Relaxed crystal structures

InAlN2 (Pna21), relaxed in r2SCANh:
{"group": "Pna2_1", "cell": {"a": 5.701, "b": 6.629, "c": 5.342}, "sites": [["In", "4a", 0.0909, 0.1235, 0], ["Al", "4a", 0.076, 0.6256, 0.0029], ["N", "4a", 0.0597, 0.6036, 0.355], ["N", "4a", 0.104, 0.1467, 0.406]]}

AlN (P63mc), relaxed in r2SCANh:
{"group": "P6_3mc", "cell": {"a": 3.101, "c": 4.965}, "sites": [["Al", "2b", "1/3", "2/3", 0], ["N", "2b", "1/3", "2/3", 0.3819]]}
